Relaxed point defects in Rh2FeTc5 (Amm2)

Each is one defect in a periodic cell, named by the atoms that it adds and removes. Nearby atoms may have rearranged, and its site needn't be the most stable one. Unless it was free, the lattice is the bulk crystal's, which may come from another functional.

One Fe vacancy (Fe7Rh16Tc40, net moment 1 μB), relaxed in r2SCAN:
63
Lattice="8.572 -2.7128 -4.729 8.572 2.7128 4.729 0 -10.8493 -0.0011" pbc="T T T"
Fe 8.572 -10.832 -4.681
Rh 8.572 -8.139 -4.727
Fe 8.572 -5.435 -4.682
Tc 8.572 -12.157 -2.423
Tc 8.572 -9.53 -2.411
Tc 8.572 -6.745 -2.414
Tc 8.572 -4.112 -2.416
Tc 6.437 -10.848 -1.612
Tc 10.707 -10.848 -1.612
Tc 6.437 -5.424 -1.612
Tc 10.707 -5.424 -1.612
Rh 6.42 -8.135 -1.538
Rh 10.724 -8.135 -1.538
Rh 6.461 -2.712 -1.507
Rh 10.683 -2.712 -1.507
Rh 8.572 -10.839 0.006
Fe 4.285 -8.133 0.048
Fe 8.572 -8.134 0.047
Fe 12.859 -8.133 0.048
Rh 4.311 -5.418 0.008
Rh 8.572 -5.441 0.01
Rh 12.833 -5.418 0.008
Rh 4.306 -0.014 0.009
Rh 12.838 -0.014 0.009
Fe 4.244 -2.708 0.06
Fe 12.9 -2.708 0.06
Tc 2.147 -9.429 0.791
Tc 6.423 -9.426 0.809
Tc 10.721 -9.426 0.809
Tc 14.997 -9.429 0.791
Tc 6.427 -6.852 0.804
Tc 10.717 -6.852 0.804
Tc 2.146 -6.842 0.798
Tc 14.998 -6.842 0.798
Tc 2.146 -4.01 0.803
Tc 6.474 -3.961 0.78
Tc 10.67 -3.961 0.78
Tc 14.998 -4.01 0.803
Tc 6.471 -1.462 0.787
Tc 10.673 -1.462 0.787
Tc 2.145 -1.419 0.796
Tc 14.999 -1.419 0.796
Tc 4.27 -9.46 2.328
Tc 8.572 -9.456 2.32
Tc 12.874 -9.46 2.328
Tc 4.289 -6.824 2.327
Tc 8.572 -6.819 2.329
Tc 12.855 -6.824 2.327
Tc 4.306 -4.028 2.317
Tc 8.572 -4.031 2.323
Tc 12.838 -4.028 2.317
Tc 4.286 -1.389 2.33
Tc 8.572 -1.394 2.318
Tc 12.857 -1.389 2.33
Tc 6.419 -8.138 3.12
Tc 10.724 -8.138 3.12
Tc 6.406 -2.71 3.128
Tc 10.738 -2.71 3.128
Rh 6.427 -5.425 3.193
Rh 10.717 -5.425 3.193
Rh 6.431 0.002 3.195
Rh 10.713 0.002 3.195
Rh 8.572 2.709 4.727
